Relaxed crystal structures

Sc2Zn3Ga3 (Pmmm), relaxed in r2SCAN:
{"group": "Pmmm", "cell": {"a": 4.036, "b": 4.085, "c": 7.985}, "sites": [["Sc", "2q", 0, 0, 0.2524], ["Zn", "1e", 0, 0.5, 0], ["Zn", "2t", 0.5, 0.5, 0.2422], ["Ga", "1b", 0.5, 0, 0], ["Ga", "1d", 0.5, 0, 0.5], ["Ga", "1g", 0, 0.5, 0.5]]}

Sc2Zn3Ga3 (Pmmm), relaxed in MS2:
{"group": "Pmmm", "cell": {"a": 4.025, "b": 4.062, "c": 7.948}, "sites": [["Sc", "2q", 0, 0, 0.2519], ["Zn", "1e", 0, 0.5, 0], ["Zn", "2t", 0.5, 0.5, 0.242], ["Ga", "1b", 0.5, 0, 0], ["Ga", "1d", 0.5, 0, 0.5], ["Ga", "1g", 0, 0.5, 0.5]]}
